Relaxed point defects in Li4Mg2GeSi3Te4S8 (P1)

Each is one defect in a periodic cell, named by the atoms that it adds and removes. Nearby atoms may have rearranged, and its site needn't be the most stable one. Unless it was free, the lattice is the bulk crystal's, which may come from another functional.

One Ge vacancy (Ge2Li12Mg6S24Si9Te12, charge -2), loosely relaxed in r2SCAN:
65
Lattice="-8.0526 -6.4725 -0.068 2.6785 -3.6238 12.585 -11.6405 6.5945 0.0374" pbc="T T T"
Te -6.146 -2.825 -0.018
Te -12.249 1.411 1.594
Li -9.893 -0.011 2.001
Te -7.389 -6.079 2.08
Ge -7.422 -3.517 2.08
Ge -13.998 -3.35 2.139
Li -3.159 -0.182 2.137
Li -16.283 -0.012 2.075
Te -5.84 0.565 2.199
S -9.577 -2.672 2.318
S -3.148 -2.538 2.524
S -8.092 3.869 2.509
Te -12.747 -2.249 4.146
S -10.489 -5.472 4.238
Si -10.488 -3.343 4.171
Si -4.027 -3.35 4.159
S -15.442 1.075 4.204
S -9.03 0.991 4.291
Te -6.505 -2.847 4.429
Li -13.089 1.894 4.418
Si -9.005 3.157 4.398
Te -11.297 3.959 4.389
Li -8.212 -6.389 4.632
Li -6.872 -0.029 4.625
S -9.649 -2.54 5.936
S -3.126 -2.7 5.995
S -15.906 -2.616 5.968
Mg -16.349 -0.205 6.137
Mg -3.352 -0.298 6.205
Mg -9.969 -0.133 6.23
S -6.985 -5.886 6.642
S -12.249 0.634 6.618
S -5.616 0.577 6.615
Li -10.143 -3.779 7.939
Li -3.565 -3.793 8.081
Li -8.602 2.845 8.11
S -10.11 -6.206 8.19
Si -8.03 -6.691 8.259
S -3.623 -6.233 8.305
Te 0.316 -2.76 8.282
Te -6.22 -2.659 8.317
Si -13.186 -0.072 8.34
Si -6.593 -0.123 8.329
S -8.662 0.365 8.296
Te -12.845 -2.609 8.356
S -7.182 -5.944 10.12
S -9.372 -3.162 10.125
S -5.647 0.639 10.135
Li -9.77 -0.691 10.222
Li -3.284 -0.615 10.23
S -12.249 0.68 10.161
Li -4.825 -7.233 10.292
Si -7.347 -3.748 10.343
S -2.789 -3.082 10.267
Si -13.961 -3.658 10.408
Si -0.768 -3.723 10.387
S -16.014 -3.146 10.359
S -6.401 -3.327 12.144
Mg -10.634 -3.7 12.166
S 0.168 -3.26 12.185
S -13.009 -3.174 12.183
Mg -4.034 -3.81 12.255
Mg -9.254 2.355 12.367
Te -10.156 -6.355 12.537
Te -8.429 -0.273 12.552

One Ge vacancy (Ge2Li12Mg6S24Si9Te12, charge -1, atomic moments summing to 0.6 μB), loosely relaxed in r2SCAN:
65
Lattice="-8.0526 -6.4725 -0.068 2.6785 -3.6238 12.585 -11.6405 6.5945 0.0374" pbc="T T T"
Te -6.185 -2.834 0.014
Te -12.788 -2.552 0.058
Te -11.995 1.769 1.534
Li -9.837 -0.061 2.008
Te -7.392 -6.109 2.075
Ge -7.447 -3.54 2.113
Li -3.147 -0.182 2.081
Li -16.307 -0.065 2.064
Te -5.813 0.571 2.135
Ge -13.976 -3.355 2.175
S -9.606 -2.726 2.35
S -3.141 -2.536 2.482
S -8.115 3.807 2.457
Si -4.022 -3.366 4.105
S -10.535 -5.539 4.218
Si -10.508 -3.411 4.204
Te -12.774 -2.323 4.238
S -15.384 1.06 4.176
Te -11.431 3.682 4.151
S -8.983 0.879 4.25
Si -9.025 3.028 4.292
Te -6.494 -2.881 4.449
Li -8.335 -6.544 4.547
Li -6.778 -0.057 4.581
Li -13.321 1.944 5.185
S -16.117 -2.616 5.907
S -3.138 -2.731 5.98
S -9.628 -2.633 5.958
Mg -16.368 -0.171 6.1
Mg -3.35 -0.314 6.225
Mg -9.896 -0.229 6.225
S -7.059 -6.002 6.521
S -5.596 0.583 6.599
S -12.141 0.589 6.72
Li -10.178 -3.793 7.984
Li -3.61 -3.745 8.128
Li -8.612 2.836 8.1
Si -8.05 -6.699 8.225
S -10.123 -6.215 8.203
S -3.614 -6.201 8.262
Te 0.314 -2.76 8.301
Te -12.836 -2.591 8.347
Te -6.24 -2.642 8.319
Si -6.564 -0.097 8.323
S -8.632 0.384 8.273
Si -13.183 -0.073 8.402
S -7.17 -5.913 10.05
S -5.592 0.692 10.113
S -9.408 -3.136 10.166
Li -9.781 -0.646 10.165
S -12.297 0.68 10.241
Li -4.822 -7.183 10.265
Si -7.376 -3.729 10.336
S -15.982 -3.08 10.306
S -2.791 -3.031 10.298
Li -3.195 -0.541 10.327
Si -0.783 -3.716 10.407
Si -13.936 -3.612 10.4
S -6.436 -3.357 12.148
Mg -4.071 -3.826 12.231
S 0.191 -3.236 12.179
S -13.033 -3.102 12.203
Mg -10.657 -3.528 12.25
Te -8.188 -0.14 12.315
Mg -9.205 2.437 12.292

S in place of one Mg atom (Ge3Li12Mg5S25Si9Te12, charge -4), loosely relaxed in r2SCAN:
66
Lattice="-8.0526 -6.4725 -0.068 2.6785 -3.6238 12.585 -11.6405 6.5945 0.0374" pbc="T T T"
Te -11.502 4.065 0.058
S -8.304 -5.764 1.267
Li -15.635 -0.24 1.832
Ge -7.551 -3.583 1.941
Li -2.645 -0.02 1.889
Li -9.828 -0.148 2.038
Te -5.744 0.367 1.999
Te -12.584 0.508 2.037
Ge -5.913 2.901 2.125
Ge -12.572 3.102 2.062
S -8.086 3.719 2.305
S -10.137 -2.521 2.391
S -3.034 -2.648 2.506
Te -6.324 -5.934 2.692
Si -10.653 -3.342 4.199
S -8.91 0.94 4.217
Si -9.018 3.077 4.159
S -10.519 -5.497 4.265
Te -11.428 3.738 4.344
Si -3.825 -3.276 4.437
Te -13.142 -2.84 4.446
Li -8.266 -6.382 4.469
S -15.382 1.149 4.479
Li -13.318 -0.024 4.585
Li -6.589 0.176 4.567
Te -6.111 -2.513 4.689
S -9.655 -2.571 5.908
S -16.292 -2.518 5.853
Mg -4.955 -6.693 6.139
S -2.67 -2.565 6.077
Mg -9.918 -0.185 6.175
Mg -3.398 -0.245 6.259
S -7.198 -5.825 6.588
S -12.191 0.646 6.56
S -5.609 0.759 6.721
Li -3.629 -3.796 7.911
Li -10.096 -3.615 8.03
Li -8.606 2.819 8.064
S -3.636 -6.259 8.211
Te -6.32 -2.666 8.231
Te -12.779 -2.595 8.248
Si -8.141 -6.553 8.309
S -10.213 -6.05 8.293
Te 0.301 -2.577 8.303
Si -13.186 -0.073 8.272
Si -6.611 -0.116 8.328
S -8.688 0.361 8.253
S -12.245 0.785 10.003
S -7.215 -5.77 10.119
S -2.956 -3.076 10.072
Li -4.744 -7.407 10.236
S -15.989 -3.199 10.208
S -9.346 -2.897 10.227
Li -3.428 -0.658 10.209
S -5.701 0.6 10.155
Si -13.998 -3.654 10.277
Si -0.903 -3.619 10.323
Li -9.903 -0.384 10.314
Si -7.341 -3.58 10.386
S -12.953 -3.13 12.01
S 0.032 -3.148 12.018
Mg -4.074 -3.992 12.079
Mg -10.653 -3.782 12.051
S -6.387 -3.146 12.188
Te -3.392 -6.552 12.323
Te -10.193 -6.423 12.449

Te in place of one Mg atom (Ge3Li12Mg5S24Si9Te13, charge +3, atomic moments summing to 0.6 μB), loosely relaxed in r2SCAN:
66
Lattice="-8.0526 -6.4725 -0.068 2.6785 -3.6238 12.585 -11.6405 6.5945 0.0374" pbc="T T T"
Te -11.354 3.324 0.199
Li -16.46 -0.188 1.852
Li -9.258 -0.114 1.901
Ge -7.382 -3.574 1.985
Li -3.065 -0.019 1.959
Te -12.162 0.248 1.982
Ge -5.944 3.013 1.971
Te -7.515 -6.127 2.167
S -9.495 -2.627 2.214
Te -5.845 0.464 2.156
S -8.133 3.708 2.257
S -2.995 -2.883 2.381
Ge -12.507 2.898 2.407
Te -12.803 -1.899 3.825
Si -10.473 -3.195 4.056
S -15.274 0.875 4.058
Si -8.872 2.92 4.128
S -10.747 -5.293 4.154
Si -3.914 -3.572 4.202
S -9.009 0.827 4.229
Te -6.336 -2.907 4.327
Te -11.17 3.977 4.38
Li -8.372 -5.387 4.701
Li -6.8 -0.083 4.67
S -15.753 -2.786 5.696
S -9.597 -2.526 5.829
Te -16.65 -0.401 5.753
S -3.078 -2.709 5.947
Mg -3.398 -0.201 6.24
Mg -9.962 -0.139 6.321
Li -12.61 2.798 6.4
S -12.314 0.475 6.607
S -7.216 -5.689 6.735
S -5.66 0.612 6.657
Li -10.136 -3.705 7.962
Li -3.77 -3.832 8.086
Li -8.385 2.851 8.121
S -10.255 -6.163 8.268
Te -6.319 -2.627 8.265
Si -8.18 -6.574 8.369
S -3.635 -6.246 8.401
Te -12.873 -2.656 8.352
Te 0.461 -2.606 8.419
Si -13.214 -0.127 8.41
Si -6.637 -0.107 8.376
S -8.699 0.427 8.357
S -7.261 -5.868 10.202
S -2.77 -3.104 10.166
S -9.382 -3.029 10.18
Li -3.472 -0.681 10.202
Li -9.962 -0.613 10.234
S -5.739 0.605 10.231
S -12.239 0.672 10.195
Li -4.88 -7.243 10.311
Si -7.366 -3.669 10.343
Si -13.962 -3.682 10.428
Si -0.773 -3.747 10.384
S -15.99 -3.105 10.372
Mg -10.742 -3.913 11.979
Mg -4.035 -3.821 12.124
S -6.348 -3.109 12.078
S -12.995 -3.159 12.205
S 0.182 -3.239 12.158
Mg -9.219 2.462 12.311
Te -10.026 -6.501 12.392
Te -3.378 -6.449 12.549

Li in place of one S atom (Ge3Li13Mg6S23Si9Te12, charge -3), loosely relaxed in r2SCAN:
66
Lattice="-8.0526 -6.4725 -0.068 2.6785 -3.6238 12.585 -11.6405 6.5945 0.0374" pbc="T T T"
Te -12.814 -2.849 0.044
Ge -7.478 -2.933 1.702
Te -7.643 -5.634 1.771
Li -10.491 -4.926 1.83
Li -3.465 -2.064 1.774
Ge -12.649 3.47 1.848
Li -9.889 -0.196 2.08
Li -16.679 -0.118 2.063
Te -12.43 0.827 2.129
Te -5.612 0.416 2.201
Ge -5.924 2.957 2.309
S -8.097 3.705 2.433
S -10.123 -2.612 2.648
Si -4.068 -3.439 4.009
Te -11.307 4.101 4.132
S -15.797 0.902 4.203
Te -6.619 -2.896 4.312
S -8.987 0.91 4.257
Si -9.072 3.05 4.26
S -10.488 -5.458 4.432
Li -13.557 0.114 4.435
Li -8.042 -5.486 4.473
Si -10.742 -3.339 4.481
Te -13.207 -2.754 4.598
Li -6.807 -0.168 4.589
S -3.163 -2.767 5.912
S -16.312 -2.654 5.994
S -9.741 -2.54 6.158
Mg -16.559 -0.232 6.18
Mg -9.953 -0.141 6.23
Mg -3.33 -0.406 6.286
S -12.251 0.655 6.443
S -5.621 0.494 6.597
S -7.095 -5.857 6.707
Li -3.593 -3.807 7.983
Li -8.694 2.76 8.134
S -3.549 -6.274 8.217
Li -10.033 -3.777 8.17
Si -13.11 -0.083 8.189
S -10.159 -6.214 8.337
Te 0.286 -2.702 8.28
Si -6.585 -0.163 8.314
S -8.655 0.34 8.318
Si -8.077 -6.661 8.355
Te -6.256 -2.703 8.386
Te -12.681 -2.623 8.363
S -12.066 0.703 9.907
S -5.604 0.641 10.077
S -7.141 -5.956 10.193
S -2.823 -3.16 10.225
S -15.865 -2.961 10.156
Si -0.796 -3.759 10.303
Li -9.682 -0.651 10.311
Li -3.321 -0.707 10.329
Li -4.169 -7.153 10.404
Si -13.875 -3.662 10.353
S -9.308 -3.131 10.383
Si -7.287 -3.776 10.476
S 0.164 -3.457 12.119
Mg -9.092 2.588 12.112
S -6.246 -3.435 12.249
S -12.997 -3.333 12.199
Mg -3.851 -4.075 12.289
Mg -10.613 -3.8 12.369
Te -2.622 -6.514 12.533
Te -8.215 0.065 12.452

Li in place of one S atom (Ge3Li13Mg6S23Si9Te12, charge -2, atomic moments summing to 0.6 μB), loosely relaxed in r2SCAN:
66
Lattice="-8.0526 -6.4725 -0.068 2.6785 -3.6238 12.585 -11.6405 6.5945 0.0374" pbc="T T T"
Te -12.823 -2.863 0.022
Li -10.604 -4.973 1.726
Li -3.535 -2.164 1.672
Te -7.558 -5.853 1.893
Ge -12.665 3.41 1.875
Ge -7.467 -3.246 1.979
Li -16.478 -0.127 2.053
Li -9.877 -0.108 2.065
Te -12.449 0.765 2.106
Te -5.648 0.419 2.213
Ge -5.941 2.968 2.284
S -8.107 3.711 2.415
S -9.921 -2.632 2.51
Si -4.071 -3.438 3.998
S -15.751 0.921 4.224
S -8.974 0.898 4.247
Te -11.349 3.982 4.207
S -10.48 -5.44 4.345
Si -9.059 3.041 4.255
Si -10.638 -3.321 4.383
Te -6.607 -2.951 4.471
Te -13.073 -2.659 4.488
Li -13.491 0.228 4.49
Li -8.075 -5.681 4.555
Li -6.814 -0.171 4.612
S -3.12 -2.713 5.848
S -16.214 -2.665 5.946
S -9.721 -2.516 6.094
Mg -3.329 -0.355 6.25
Mg -16.52 -0.252 6.183
Mg -9.948 -0.11 6.24
S -12.232 0.697 6.534
S -5.613 0.535 6.598
S -7.063 -5.895 6.726
Li -3.505 -3.783 7.931
Li -10.057 -3.768 8.117
Li -8.623 2.785 8.116
S -3.568 -6.242 8.219
Si -13.135 -0.087 8.242
S -10.145 -6.208 8.307
Te 0.335 -2.714 8.333
Te -12.725 -2.619 8.324
Si -6.576 -0.126 8.322
S -8.648 0.357 8.321
Si -8.069 -6.672 8.372
Te -6.207 -2.662 8.406
S -12.157 0.663 10.025
S -5.619 0.682 10.099
S -7.135 -5.936 10.206
S -2.799 -3.132 10.213
S -15.889 -2.939 10.19
Li -4.504 -7.083 10.314
Si -0.789 -3.774 10.343
S -9.314 -3.124 10.326
Li -3.345 -0.674 10.286
Li -9.699 -0.638 10.317
Si -13.886 -3.615 10.357
Si -7.291 -3.743 10.461
Mg -9.093 2.559 12.124
S 0.144 -3.538 12.196
S -12.973 -3.227 12.18
Mg -3.915 -3.901 12.268
Mg -10.609 -3.804 12.312
S -6.3 -3.362 12.256
Te -2.985 -6.462 12.536
Te -8.232 0.038 12.48

Li in place of one Te atom (Ge3Li13Mg6S24Si9Te11, charge -2, atomic moments summing to 0.3 μB), loosely relaxed in r2SCAN:
66
Lattice="-8.0526 -6.4725 -0.068 2.6785 -3.6238 12.585 -11.6405 6.5945 0.0374" pbc="T T T"
Li -5.184 -4.054 0.44
Te -7.297 -5.438 1.668
Ge -12.521 3.781 1.887
Ge -7.393 -2.777 2.035
Li -3.064 -0.527 2.037
Li -9.957 0.053 2.095
Te -5.752 0.395 2.129
Te -12.503 1.092 2.122
Ge -5.896 2.956 2.143
S -4.057 -2.836 2.182
Li -16.544 -0.213 2.181
S -9.763 -2.45 2.446
S -8.028 3.769 2.456
Si -4.376 -3.486 4.147
S -10.322 -5.484 4.18
Si -10.534 -3.348 4.199
Te -11.131 4.225 4.228
Te -12.957 -2.671 4.324
S -15.814 0.941 4.283
S -8.984 0.999 4.286
Si -8.925 3.142 4.338
Li -7.884 -5.786 4.383
Li -13.473 0.318 4.499
Li -6.806 -0.058 4.613
Te -6.758 -2.899 4.689
S -3.071 -2.663 5.637
S -16.015 -2.618 6.02
S -9.819 -2.563 6.037
Mg -3.269 -0.268 6.134
Mg -9.937 -0.143 6.22
Mg -16.548 -0.253 6.267
S -5.554 0.589 6.578
S -12.199 0.731 6.578
S -7.099 -5.884 6.745
Li -3.337 -3.656 7.911
Li -10.082 -3.78 8.11
Li -8.706 2.839 8.113
S -3.556 -6.119 8.213
Te -12.739 -2.561 8.229
S -10.198 -6.236 8.295
Si -13.14 -0.047 8.276
Si -6.537 -0.049 8.306
S -8.619 0.399 8.28
Si -8.113 -6.671 8.376
Te 0.215 -2.738 8.352
Te -6.125 -2.582 8.467
S -15.905 -2.765 10.14
S -12.207 0.625 10.129
S -5.604 0.817 10.067
Li -4.708 -6.905 10.212
S -7.171 -5.898 10.197
Si -13.912 -3.487 10.267
S -9.309 -3.048 10.303
Li -3.374 -0.799 10.33
Li -9.627 -0.54 10.331
Si -0.831 -3.8 10.436
S -2.869 -3.282 10.394
Si -7.294 -3.691 10.48
S -12.983 -3.029 12.093
Mg -9.09 2.718 12.106
S 0.174 -3.349 12.19
Mg -4.078 -4.447 12.35
S -6.315 -3.357 12.277
Mg -10.598 -3.629 12.351
Te -8.122 0.223 12.449
Te -10.16 -6.327 12.518

Mg in place of one S atom (Ge3Li12Mg7S23Si9Te12, charge +1, atomic moments summing to 0.6 μB), relaxed in r2SCAN:
66
Lattice="-8.0526 -6.4725 -0.068 2.6785 -3.6238 12.585 -11.6405 6.5945 0.0374" pbc="T T T"
Te -12.785 -2.626 -0.001
Te -13.22 3.975 0.558
Li -2.996 1.277 1.771
Li -9.736 -0.225 2.001
Te -5.715 0.5 2.038
Te -6.992 -6.128 2.097
Ge -13.995 -3.436 2.099
Ge -7.323 -3.533 2.166
Li -15.887 -0.17 2.231
S -9.766 -2.857 2.345
Te -12.477 0.454 2.267
S -8.122 3.786 2.39
Ge -13.086 2.864 2.913
Te -5.656 -2.591 4.089
S -10.416 -5.631 4.202
Si -10.482 -3.496 4.25
S -8.918 0.886 4.224
Si -8.981 3.015 4.236
Si -3.449 -3.696 4.389
Li -8.157 -6.377 4.538
Te -12.957 -2.912 4.457
S -15.427 0.8 4.48
Li -6.6 0.248 4.616
Te -11.339 3.834 4.572
Li -13.294 -0.22 4.76
S -16.145 -2.641 5.904
S -9.487 -2.629 5.889
S -2.744 -2.737 6.138
Mg -3.29 -0.336 6.233
Mg -9.859 -0.234 6.231
Mg -16.512 -0.251 6.36
S -7.045 -5.773 6.607
S -12.138 0.65 6.659
S -5.503 0.642 6.723
Li -10.082 -3.617 8.015
Li -3.592 -3.781 8.115
Li -8.563 2.751 8.08
S -10.151 -6.047 8.223
Si -8.085 -6.485 8.275
Te -12.827 -2.58 8.314
Te -6.209 -2.628 8.314
Te 0.406 -2.535 8.272
Si -13.166 -0.047 8.333
S -8.594 0.344 8.323
S -3.598 -6.217 8.369
Si -6.516 -0.114 8.379
Li -5.166 -7.413 10.036
S -12.152 0.875 10.09
S -7.248 -5.768 10.153
S -9.345 -2.888 10.241
S -2.768 -2.934 10.225
Si -13.933 -3.652 10.34
Si -0.73 -3.442 10.332
S -15.988 -3.209 10.329
Li -3.251 -0.477 10.258
S -5.634 0.65 10.256
Si -7.337 -3.579 10.381
Li -9.489 -0.476 10.436
S 0.311 -2.72 11.979
S -12.931 -2.998 12.12
Mg -12.983 -0.479 12.104
Mg -4.105 -3.661 12.151
Mg -10.53 -3.577 12.243
S -6.452 -3.027 12.187
Te -3.953 -6.399 12.274
Mg -9.208 2.784 12.464

Mg in place of one Li atom (Ge3Li11Mg7S24Si9Te12, charge +1), loosely relaxed in r2SCAN:
66
Lattice="-8.0526 -6.4725 -0.068 2.6785 -3.6238 12.585 -11.6405 6.5945 0.0374" pbc="T T T"
Te -12.745 -2.762 -0.004
Te -6.195 -2.797 0.002
Te -11.249 3.779 0.03
Li -16.292 -0.048 1.939
Li -9.55 -0.08 1.989
Li -3.11 -0.114 1.994
Te -12.318 0.574 2.032
Te -7.359 -6.02 2.055
Ge -7.41 -3.485 2.122
Te -5.865 0.48 2.105
Ge -5.955 3.013 2.151
Ge -12.452 3.126 2.161
S -3.008 -2.755 2.336
S -9.577 -2.676 2.343
S -8.106 3.829 2.399
S -10.48 -5.54 4.208
Si -10.418 -3.41 4.198
Si -3.864 -3.438 4.204
S -15.528 0.977 4.263
S -8.955 0.963 4.271
Si -8.958 3.095 4.257
Te -12.894 -2.789 4.378
Te -6.285 -2.773 4.373
Te -11.375 3.81 4.435
Mg -13.274 0.046 4.539
Li -8.26 -6.42 4.575
Li -6.735 0.062 4.631
S -9.527 -2.585 5.912
S -2.951 -2.634 5.913
S -16.097 -2.533 5.892
Mg -4.912 -6.748 6.224
Mg -9.852 -0.178 6.261
Mg -3.356 -0.218 6.267
S -7.131 -5.833 6.616
S -12.163 0.68 6.627
S -5.615 0.65 6.675
Li -10.079 -3.681 8.015
Li -3.562 -3.704 8.019
Li -8.595 2.843 8.069
Si -8.105 -6.583 8.317
S -3.606 -6.152 8.253
S -10.179 -6.116 8.277
Te -12.805 -2.558 8.317
Te -6.254 -2.59 8.333
Te 0.334 -2.629 8.342
S -8.674 0.41 8.343
Si -13.187 -0.055 8.35
Si -6.599 -0.071 8.378
S -7.207 -5.811 10.148
S -12.262 0.739 10.146
Li -4.838 -7.07 10.225
S -9.387 -2.987 10.227
S -2.821 -3.036 10.213
S -15.945 -2.932 10.201
S -5.712 0.704 10.215
Li -3.351 -0.582 10.291
Li -9.911 -0.535 10.28
Si -0.806 -3.657 10.37
Si -13.939 -3.577 10.366
Si -7.37 -3.617 10.379
Mg -10.702 -3.772 12.125
S -6.414 -3.086 12.15
S -12.993 -3.043 12.144
Mg -4.102 -3.781 12.154
S 0.13 -3.166 12.16
Mg -9.18 2.797 12.208
